Relaxed point defects in TlGaTi4O10 (I4/m)

Each is one defect in a periodic cell, named by the atoms that it adds and removes. Nearby atoms may have rearranged, and its site needn't be the most stable one. Unless it was free, the lattice is the bulk crystal's, which may come from another functional.

Ti in place of one O atom (Ga4O39Ti17Tl4, charge -2), loosely relaxed in r2SCAN:
64
Lattice="-10.1943 0 0 0 -10.1943 0 -5.0971 -5.0971 7.3873" pbc="T T T"
Ga -6.616 -8.55 0.019
O -4.673 -8.573 0
O -8.613 -8.15 0.034
Ga -1.663 -6.657 0.038
O -8.546 -5.61 0.036
O -1.591 -4.754 0.054
Ti -6.872 -1.494 1.288
O -7.3 -3.474 1.365
O -3.457 -2.98 1.434
O -3.315 -10.612 1.507
O -6.81 -9.782 1.526
Ti -3.326 -8.673 1.506
O -6.664 -7.212 1.505
Ti -8.755 -6.897 1.514
O -10.596 -6.83 1.54
O -3.012 -6.727 1.499
Ti -1.528 -3.42 1.487
O -9.84 -3.463 1.619
Tl -10.224 -10.34 1.721
Tl -5.029 -5.169 2.239
O -5.52 -11.944 2.906
Ti -3.632 -11.937 2.927
O -4.642 -8.544 2.894
Ti -6.526 -8.429 2.948
O -8.439 -5.527 2.949
Ti -8.433 -3.604 2.882
O -8.137 -11.803 2.973
O -12.228 -8.623 2.976
O -8.539 -8.104 3.042
O -11.948 -4.689 2.963
O -11.788 -2.098 2.976
Ti -11.986 -6.682 3.107
O -3.514 -13.221 4.397
Ti -6.848 -11.735 4.361
O -6.691 -9.836 4.395
O -10.513 -6.734 4.403
O -7.186 -3.52 4.397
Ti -11.71 -3.43 4.436
O -9.79 -3.42 4.445
O -3.488 -10.649 4.473
Ti -3.353 -8.723 4.521
O -6.501 -7.17 4.486
Ti -8.631 -6.764 4.485
O -3.271 -6.647 4.455
Tl -10.199 -10.143 5.091
O -12.13 -8.575 5.818
Tl -5.278 -4.29 5.798
Ti -8.575 -13.731 5.936
O -11.808 -12.283 5.898
O -5.482 -12.033 5.893
Ti -13.703 -11.874 5.948
O -8.079 -11.806 5.878
Ti -6.671 -8.669 5.931
O -8.558 -8.068 5.928
Ti -4.714 -6.952 5.883
Ti -11.908 -6.646 5.934
O -8.405 -5.465 5.909
O -11.897 -4.667 5.876
Ga -13.808 -8.816 7.328
O -6.434 -7.238 7.328
O -13.404 -6.547 7.316
O -7.173 -13.716 7.368
O -10.571 -6.682 7.383
Ga -8.661 -6.724 7.383

Ti in place of one O atom (Ga4O39Ti17Tl4, charge +3, atomic moments summing to 0.8 μB), loosely relaxed in r2SCAN:
64
Lattice="-10.1943 0 0 0 -10.1943 0 -5.0971 -5.0971 7.3873" pbc="T T T"
O -2.151 -8.634 0.014
Ti -3.575 -4.868 0.48
O -3.459 -10.719 1.383
Ti -3.473 -8.87 1.403
Ti -8.649 -6.795 1.386
O -3.062 -6.477 1.377
O -9.722 -3.401 1.432
O -3.554 -3.252 1.44
Ti -6.726 -1.531 1.404
O -6.831 -9.791 1.468
O -6.704 -7.183 1.499
O -10.589 -6.809 1.484
O -7.143 -3.466 1.487
Ti -1.347 -3.266 1.469
Tl -10.17 -10.131 2.082
O -2.168 -8.547 2.834
O -5.513 -11.878 2.935
Ti -3.628 -11.921 2.947
O -8.093 -11.748 2.949
Ti -6.682 -8.518 2.863
O -4.729 -8.522 2.912
O -8.623 -8.056 2.943
Ti -11.887 -6.535 2.917
O -8.456 -5.459 2.894
O -11.804 -4.655 2.92
Ti -8.43 -3.452 2.92
O -11.812 -2.075 2.887
Tl -5.389 -5.157 3.059
O -3.409 -10.61 4.324
Ti -3.362 -8.609 4.341
O -3.01 -6.661 4.348
Ti -8.699 -6.628 4.31
O -3.504 -13.187 4.37
O -6.838 -9.752 4.443
O -10.612 -6.788 4.381
O -7.213 -3.466 4.42
Ti -11.722 -3.376 4.441
O -9.788 -3.354 4.393
Ti -6.849 -11.652 4.467
O -6.8 -7.2 4.486
Tl -10.294 -10.069 5.222
O -11.795 -12.257 5.841
O -5.464 -11.902 5.832
O -12.294 -8.577 5.797
O -8.518 -5.474 5.811
O -11.919 -4.672 5.845
Ti -8.552 -13.758 5.892
Ti -13.737 -11.833 5.872
O -8.084 -11.747 5.945
O -4.657 -8.516 5.853
Ti -6.474 -8.443 5.872
Ti -11.933 -6.578 5.904
Tl -5.03 -5.032 6.267
Ga -8.681 -6.899 7.196
O -9.805 -13.653 7.35
O -13.698 -13.159 7.34
O -13.625 -10.6 7.335
Ga -13.522 -8.689 7.343
O -13.178 -6.685 7.345
O -10.629 -6.733 7.315
Ga -11.719 -13.593 7.354
Ga -6.619 -11.886 7.351
O -6.815 -9.773 7.352
O -6.652 -7.19 7.373

Ti in place of one O atom (Ga4O39Ti17Tl4, charge +5, atomic moments summing to 0.8 μB), loosely relaxed in r2SCAN:
64
Lattice="-10.1943 0 0 0 -10.1943 0 -5.0971 -5.0971 7.3873" pbc="T T T"
O -4.613 -8.622 0.036
O -2.025 -8.563 0.026
O -1.659 -4.689 0.014
O -1.525 -2.128 0.013
O -5.47 -1.649 0.042
Ga -6.525 -8.483 0.109
O -8.561 -5.492 0.092
Ga -8.559 -3.549 0.105
O -8.079 -1.597 0.069
O -8.476 -8.005 0.195
Tl -5.125 -4.746 0.351
Tl -10.146 -10.441 1.396
Ti -3.199 -8.798 1.351
O -3.376 -10.626 1.545
O -10.799 -6.76 1.529
Ti -8.951 -6.728 1.481
O -7.162 -3.513 1.537
Ti -1.506 -3.445 1.5
O -3.474 -3.003 1.485
O -6.768 -9.815 1.553
O -9.802 -3.4 1.589
Ti -6.753 -1.555 1.592
O -6.234 -7.318 1.767
O -3.411 -6.756 1.754
Ti -3.547 -12.008 2.951
O -5.475 -11.925 3.005
O -8.051 -11.801 3.003
Ti -7.001 -8.683 3.03
O -2.215 -8.617 3.011
O -8.709 -8.056 3
Ti -4.941 -6.652 2.997
Ti -12.1 -6.571 3.011
O -8.517 -5.552 2.993
O -11.969 -4.707 3.004
Ti -8.412 -3.616 2.953
O -11.782 -2.138 3.006
O -6.216 -7.36 4.269
O -3.36 -6.754 4.321
O -9.792 -3.408 4.438
O -3.478 -13.192 4.503
Ti -6.731 -11.808 4.511
O -3.393 -10.628 4.47
O -6.796 -9.842 4.491
O -10.785 -6.758 4.47
Ti -8.935 -6.7 4.522
O -7.189 -3.528 4.461
Ti -11.743 -3.375 4.513
Tl -10.076 -10.342 4.618
Ti -13.363 -8.783 4.672
Tl -5.134 -4.755 5.69
O -8.46 -8.003 5.766
Ti -8.614 -13.712 5.884
O -5.416 -11.962 5.909
O -8.087 -11.812 5.923
O -8.494 -5.465 5.889
O -11.755 -12.275 5.957
Ti -13.655 -11.836 5.985
O -12.179 -8.57 5.973
O -4.62 -8.595 5.957
Ti -6.496 -8.499 5.975
O -11.898 -4.672 5.968
Ti -11.855 -6.514 6.146
Ga -6.719 -11.679 7.296
Ga -8.58 -6.738 7.384

Ti in place of one O atom (Ga4O39Ti17Tl4, charge -1, atomic moments summing to 0.8 μB), loosely relaxed in r2SCAN:
64
Lattice="-10.1943 0 0 0 -10.1943 0 -5.0971 -5.0971 7.3873" pbc="T T T"
Ga -6.615 -8.551 0.02
O -8.607 -8.151 0.049
Ga -1.662 -6.657 0.034
O -8.538 -5.613 0.035
O -1.609 -4.752 0.04
Ti -6.883 -1.49 1.297
O -7.297 -3.468 1.37
O -3.45 -2.969 1.422
O -3.311 -10.607 1.498
O -6.797 -9.783 1.535
Ti -3.355 -8.665 1.465
O -6.651 -7.217 1.522
Ti -8.749 -6.896 1.5
O -10.591 -6.824 1.542
O -3.027 -6.726 1.498
Ti -1.526 -3.406 1.477
O -9.84 -3.49 1.607
Tl -10.258 -10.287 1.731
Tl -5.056 -5.118 2.247
O -5.511 -11.941 2.914
Ti -3.616 -11.924 2.919
O -12.209 -8.626 2.941
O -4.623 -8.591 2.923
Ti -6.506 -8.432 2.945
Ti -8.444 -3.574 2.873
O -8.139 -11.809 2.98
O -8.43 -5.523 2.968
O -11.947 -4.684 2.958
O -11.785 -2.097 2.971
O -8.514 -8.077 3.074
Ti -12.009 -6.663 3.082
O -3.51 -13.222 4.391
Ti -6.818 -11.74 4.355
O -6.727 -9.842 4.418
O -10.547 -6.728 4.426
Ti -8.717 -6.719 4.447
O -7.19 -3.522 4.4
Ti -11.726 -3.436 4.431
O -9.797 -3.418 4.445
O -3.47 -10.649 4.481
Ti -3.245 -8.745 4.462
O -6.381 -7.244 4.539
O -3.268 -6.657 4.461
Tl -10.162 -10.236 5.118
O -12.166 -8.586 5.842
Tl -5.289 -4.282 5.804
Ti -8.57 -13.727 5.91
O -11.807 -12.292 5.904
O -5.48 -12.036 5.891
Ti -13.7 -11.881 5.94
O -8.078 -11.814 5.88
Ti -6.75 -8.664 5.935
O -8.551 -8.054 5.922
Ti -4.694 -6.941 5.896
Ti -11.93 -6.623 5.948
O -8.404 -5.471 5.899
O -11.908 -4.67 5.88
Ga -13.805 -8.83 7.322
O -6.403 -7.251 7.325
O -13.427 -6.547 7.322
O -9.771 -13.677 7.383
O -7.177 -13.715 7.372
O -10.587 -6.681 7.379
Ga -8.69 -6.709 7.379

Ti in place of one Ga atom (Ga3O40Ti17Tl4, charge +1), loosely relaxed in r2SCAN:
64
Lattice="-10.1943 0 0 0 -10.1943 0 -5.0971 -5.0971 7.3873" pbc="T T T"
O -2.122 -8.618 0.002
Ga -1.68 -6.621 -0.001
O -1.628 -4.68 0
O -5.509 -1.641 0
Ti -1.498 -3.406 1.449
O -3.385 -10.595 1.499
O -6.814 -9.785 1.488
Ti -3.393 -8.709 1.472
O -6.696 -7.211 1.481
O -10.603 -6.811 1.502
Ti -8.734 -6.769 1.465
O -2.999 -6.701 1.499
O -7.205 -3.486 1.496
O -9.798 -3.376 1.504
O -3.487 -2.997 1.498
Ti -6.794 -1.524 1.461
Tl -10.234 -10.219 1.698
Tl -5.089 -5.064 2.228
O -5.505 -11.89 2.948
Ti -3.592 -11.946 2.932
O -4.694 -8.5 2.949
Ti -11.964 -6.601 2.94
O -8.499 -5.501 2.944
Ti -8.466 -3.593 2.931
O -8.092 -11.771 2.966
O -2.106 -8.618 2.969
Ti -6.608 -8.463 2.965
O -8.604 -8.086 2.957
O -11.889 -4.687 2.955
O -11.776 -2.097 2.974
O -3.509 -13.187 4.426
Ti -6.85 -11.706 4.447
O -3.406 -10.6 4.44
O -6.798 -9.786 4.43
Ti -3.364 -8.692 4.447
O -6.674 -7.2 4.416
O -10.603 -6.792 4.435
Ti -8.692 -6.85 4.45
O -13.193 -6.675 4.418
O -7.204 -3.517 4.414
Ti -11.702 -3.375 4.421
O -9.794 -3.402 4.436
Tl -10.177 -10.206 5.148
Tl -5.07 -5.149 5.686
Ti -8.476 -13.809 5.908
O -11.795 -12.308 5.907
Ti -13.826 -11.869 5.916
O -5.502 -11.905 5.885
O -8.089 -11.8 5.886
O -12.293 -8.584 5.886
Ti -6.593 -8.506 5.929
O -4.698 -8.472 5.879
O -8.588 -8.095 5.88
Ti -11.868 -6.638 5.931
O -8.481 -5.498 5.882
O -11.913 -4.689 5.896
Ti -11.727 -13.586 7.386
O -9.787 -13.64 7.383
O -13.716 -13.169 7.386
O -13.659 -10.608 7.386
Ga -13.633 -8.667 7.384
O -6.678 -7.209 7.386
Ga -8.67 -6.769 7.381
O -13.175 -6.677 7.384

Ti in place of one Tl atom (Ga4O40Ti17Tl3, charge +3), loosely relaxed in r2SCAN:
64
Lattice="-10.1943 0 0 0 -10.1943 0 -5.0971 -5.0971 7.3873" pbc="T T T"
O -2.108 -8.616 0.015
Ga -6.638 -8.5 0.045
O -8.64 -8.079 0.029
Ga -1.653 -6.642 0.005
O -1.601 -4.708 0.001
O -5.532 -1.58 0.017
O -4.692 -8.581 0.05
O -8.559 -5.509 0.054
Ga -8.587 -3.608 0.134
Ti -3.374 -8.76 1.4
O -3.37 -10.618 1.515
O -6.856 -9.826 1.531
Ti -8.774 -6.873 1.473
O -10.633 -6.767 1.535
O -3.024 -6.731 1.524
O -7.219 -3.475 1.516
Ti -1.6 -3.466 1.468
O -3.514 -3.006 1.495
Ti -6.705 -1.563 1.506
Tl -10.213 -10.46 1.55
O -6.773 -7.271 1.611
O -9.861 -3.335 1.554
Tl -5.198 -5.141 2.127
Ti -6.597 -8.575 2.942
Ti -12.034 -6.519 2.897
O -8.448 -5.476 2.916
O -5.515 -11.89 2.976
Ti -3.579 -11.947 2.952
O -8.104 -11.769 2.989
O -12.131 -8.616 3.034
O -4.64 -8.557 2.996
O -11.932 -4.657 2.983
Ti -8.511 -3.467 2.962
O -11.8 -2.082 2.961
O -8.773 -8.109 3.13
O -3.508 -13.166 4.441
Ti -3.313 -8.715 4.363
O -10.55 -6.742 4.43
Ti -8.401 -6.531 4.412
Ti -6.846 -11.711 4.509
O -3.388 -10.599 4.453
O -6.784 -9.784 4.486
O -6.66 -7.225 4.477
O -13.175 -6.724 4.463
O -7.237 -3.502 4.45
O -9.806 -3.425 4.456
Ti -11.722 -3.235 4.488
Ti -10.294 -8.547 4.669
Tl -5.086 -4.862 5.639
O -11.835 -8.658 5.665
O -8.896 -8.177 5.778
Ti -8.562 -13.68 5.93
O -11.808 -12.263 5.938
O -5.489 -11.919 5.888
O -8.116 -11.799 5.919
O -4.553 -8.55 5.925
O -8.471 -5.496 5.935
O -11.929 -4.646 5.913
Ti -13.756 -11.81 5.961
Ti -6.408 -8.55 5.956
Ti -11.979 -6.467 5.989
O -6.778 -7.275 7.298
O -13.189 -6.783 7.34
Ga -8.717 -6.793 7.378

Ti in place of one Tl atom (Ga4O40Ti17Tl3, charge +2, atomic moments summing to 0.9 μB), loosely relaxed in r2SCAN:
64
Lattice="-10.1943 0 0 0 -10.1943 0 -5.0971 -5.0971 7.3873" pbc="T T T"
O -4.69 -8.575 0.042
O -2.11 -8.62 0.013
Ga -6.639 -8.504 0.037
O -8.635 -8.08 0.019
Ga -1.664 -6.637 0.009
O -8.564 -5.506 0.041
O -1.615 -4.7 0
O -5.522 -1.588 0.015
Ga -8.563 -3.594 0.09
Ti -3.378 -8.75 1.417
O -3.371 -10.614 1.512
O -6.852 -9.818 1.527
Ti -8.763 -6.878 1.484
O -10.622 -6.777 1.519
O -3.002 -6.736 1.53
O -7.211 -3.476 1.504
Ti -1.578 -3.454 1.47
O -9.844 -3.344 1.537
O -3.507 -3.01 1.495
Ti -6.722 -1.548 1.487
O -6.756 -7.256 1.586
Tl -10.194 -10.428 1.671
Tl -5.175 -5.139 2.174
Ti -6.573 -8.544 2.939
Ti -11.993 -6.534 2.925
O -8.454 -5.474 2.911
Ti -8.5 -3.48 2.948
Ti -3.585 -11.951 2.951
O -5.516 -11.893 2.961
O -8.107 -11.771 2.98
O -12.159 -8.627 3.043
O -4.652 -8.545 2.981
O -11.918 -4.661 2.971
O -11.794 -2.081 2.961
O -8.753 -8.095 3.102
O -3.512 -13.174 4.436
O -3.417 -10.604 4.441
Ti -3.307 -8.7 4.405
O -10.569 -6.746 4.425
Ti -8.458 -6.563 4.407
O -7.233 -3.501 4.441
O -9.802 -3.422 4.449
Ti -6.851 -11.709 4.497
O -6.786 -9.786 4.46
O -6.673 -7.207 4.458
O -13.188 -6.698 4.451
Ti -11.724 -3.245 4.484
Ti -10.294 -8.662 4.735
O -11.985 -8.648 5.709
Tl -5.075 -4.891 5.707
O -8.799 -8.161 5.795
Ti -8.548 -13.7 5.932
O -11.811 -12.261 5.926
O -5.498 -11.914 5.887
O -8.113 -11.799 5.912
Ti -6.475 -8.533 5.946
O -4.605 -8.538 5.917
O -8.474 -5.489 5.929
O -11.919 -4.648 5.903
Ti -13.771 -11.808 5.959
Ti -11.943 -6.491 5.96
O -6.758 -7.26 7.312
O -13.175 -6.765 7.336
Ga -8.705 -6.806 7.37

Tl in place of one O atom (Ga4O39Ti16Tl5, charge +1), loosely relaxed in r2SCAN:
64
Lattice="-10.1943 0 0 0 -10.1943 0 -5.0971 -5.0971 7.3873" pbc="T T T"
O -2.115 -8.595 0.018
Ga -6.599 -8.498 0.023
O -4.677 -8.538 0.029
O -8.584 -8.083 0.013
Ga -1.632 -6.631 0.027
O -8.532 -5.487 0.018
O -1.636 -4.689 0.02
Ga -8.439 -3.564 0.035
O -8.021 -1.551 0.011
O -5.435 -1.649 0.009
Ga -3.529 -1.462 0.121
Tl -10.24 -10.306 0.822
Ti -8.67 -6.815 1.43
O -6.765 -9.78 1.533
Ti -3.463 -8.583 1.513
O -6.682 -7.171 1.535
O -10.58 -6.791 1.519
O -2.985 -6.675 1.528
O -7.173 -3.452 1.527
Ti -1.53 -3.435 1.509
O -9.808 -3.307 1.476
O -3.479 -2.945 1.525
Ti -6.711 -1.499 1.474
O -3.365 -10.512 1.599
Tl -5.201 -5.18 2.264
Ti -6.639 -8.476 2.948
O -8.495 -5.437 2.903
Ti -8.499 -3.428 2.936
O -5.486 -11.877 2.992
Ti -3.557 -11.912 2.974
O -8.072 -11.743 2.975
O -2.069 -8.575 2.985
O -4.681 -8.426 3.02
O -8.593 -8.049 2.984
Ti -11.877 -6.578 2.956
O -11.865 -4.658 2.962
O -11.76 -2.084 2.973
Tl -10.08 -10.034 3.823
Ti -8.656 -6.571 4.33
O -7.208 -3.48 4.441
O -9.768 -3.379 4.439
O -3.472 -13.149 4.458
Ti -6.786 -11.717 4.499
O -3.385 -10.576 4.46
O -6.797 -9.777 4.466
Ti -3.239 -8.662 4.466
O -10.557 -6.775 4.457
O -13.135 -6.662 4.456
Ti -11.674 -3.275 4.504
O -6.831 -7.252 4.573
Tl -5.024 -5.031 5.159
O -11.76 -12.24 5.921
O -5.468 -11.882 5.906
Ti -13.738 -11.829 5.944
O -8.09 -11.778 5.916
O -12.227 -8.585 5.918
Ti -6.41 -8.551 5.939
O -4.614 -8.461 5.926
Ti -11.859 -6.542 5.942
O -8.508 -5.523 5.912
O -11.857 -4.658 5.903
Ti -8.466 -13.728 5.964
Tl -9.757 -9.703 6.82
O -6.84 -7.251 7.28

Tl in place of one O atom (Ga4O39Ti16Tl5, charge +3), loosely relaxed in r2SCAN:
64
Lattice="-10.1943 0 0 0 -10.1943 0 -5.0971 -5.0971 7.3873" pbc="T T T"
O -2.124 -8.606 0.01
Ga -1.626 -6.637 0.003
Ga -8.416 -3.577 0.017
O -5.408 -1.671 0.006
Tl -5.044 -5.445 0.079
Ga -3.522 -1.449 0.111
Tl -10.321 -9.776 1.404
Ti -8.652 -6.771 1.37
O -9.82 -3.306 1.433
O -6.767 -9.778 1.53
Ti -3.528 -8.571 1.479
O -6.67 -7.169 1.501
O -10.568 -6.829 1.494
O -3.001 -6.669 1.498
O -7.181 -3.451 1.537
Ti -1.562 -3.406 1.466
O -3.489 -2.954 1.507
Ti -6.743 -1.495 1.458
O -3.379 -10.497 1.583
Ti -3.534 -11.886 2.938
O -2.072 -8.584 2.941
Ti -6.644 -8.432 2.926
O -8.591 -8.011 2.94
Ti -11.915 -6.585 2.918
O -8.489 -5.401 2.872
O -11.863 -4.676 2.928
Ti -8.589 -3.374 2.893
O -5.486 -11.92 2.976
O -8.091 -11.717 2.957
O -4.687 -8.422 3.017
Tl -5.28 -4.669 2.987
O -11.768 -2.093 2.958
Ti -8.649 -6.552 4.249
O -3.494 -13.189 4.421
O -3.363 -10.594 4.447
Tl -10.231 -10.398 4.384
O -6.784 -9.786 4.448
Ti -3.227 -8.679 4.424
O -10.512 -6.831 4.423
O -13.097 -6.683 4.436
O -7.221 -3.488 4.403
O -9.787 -3.361 4.425
Ti -6.783 -11.707 4.474
Ti -11.714 -3.402 4.483
O -6.864 -7.279 4.572
Ti -8.418 -13.767 5.918
O -11.783 -12.294 5.885
Ti -13.761 -11.89 5.888
O -5.473 -11.89 5.883
O -8.091 -11.797 5.89
O -12.196 -8.608 5.877
Ti -6.371 -8.61 5.923
O -4.589 -8.44 5.906
Ti -11.739 -6.66 5.926
O -8.521 -5.544 5.88
Tl -4.827 -5.493 5.919
O -11.855 -4.727 5.875
O -6.872 -7.291 7.237
Ga -11.722 -13.67 7.381
O -9.786 -13.605 7.376
O -13.687 -13.194 7.381
O -13.612 -10.592 7.358
O -6.734 -9.799 7.376
O -13.078 -6.683 7.362

Tl in place of one O atom (Ga4O39Ti16Tl5, charge -1), loosely relaxed in r2SCAN:
64
Lattice="-10.1943 0 0 0 -10.1943 0 -5.0971 -5.0971 7.3873" pbc="T T T"
O -2.107 -8.565 0.044
Ga -1.639 -6.609 0.049
O -8.525 -5.474 0.042
O -1.657 -4.672 0.044
O -1.521 -2.124 0.042
O -8.069 -1.564 0.048
O -5.508 -1.588 0.029
Ga -6.605 -8.474 0.057
O -4.681 -8.515 0.064
O -8.576 -8.035 0.053
Ga -8.474 -3.55 0.056
Tl -10.19 -10.183 0.584
O -3.373 -10.605 1.469
Ti -3.391 -8.71 1.506
O -10.568 -6.769 1.548
Ti -8.658 -6.755 1.492
O -9.758 -3.391 1.548
O -7.155 -3.449 1.538
Ti -1.47 -3.383 1.523
O -3.464 -2.998 1.533
Ti -6.731 -1.466 1.494
O -6.789 -9.751 1.556
O -6.679 -7.156 1.559
O -2.969 -6.688 1.559
Tl -5.102 -5.161 2.064
Ti -3.563 -11.933 2.905
O -5.488 -11.833 3.003
O -8.067 -11.742 3
O -2.077 -8.6 3.001
O -4.671 -8.484 3.007
Ti -6.606 -8.445 2.998
O -8.583 -8.04 3.02
Ti -11.908 -6.562 2.965
O -8.465 -5.457 2.993
O -11.834 -4.666 3.025
Ti -8.416 -3.502 2.976
O -11.764 -2.071 2.993
Tl -10.114 -10.144 3.598
O -3.48 -13.136 4.465
Ti -6.81 -11.676 4.51
O -3.373 -10.581 4.463
O -6.826 -9.746 4.493
Ti -3.287 -8.68 4.479
O -10.579 -6.778 4.527
O -13.158 -6.668 4.461
Ti -8.668 -6.708 4.461
O -7.184 -3.446 4.478
Ti -11.687 -3.289 4.516
O -9.766 -3.334 4.456
O -6.755 -7.205 4.553
Tl -5.085 -5.041 4.989
O -11.766 -12.24 5.94
O -5.467 -11.852 5.928
Ti -13.751 -11.833 5.944
O -8.076 -11.753 5.943
O -12.264 -8.57 5.938
O -4.646 -8.475 5.919
O -8.46 -5.401 5.873
O -11.888 -4.644 5.932
Ti -8.523 -13.716 5.978
Ti -6.49 -8.492 6.002
Ti -11.908 -6.54 5.964
Tl -9.892 -9.764 6.534
Ga -8.646 -6.834 7.277
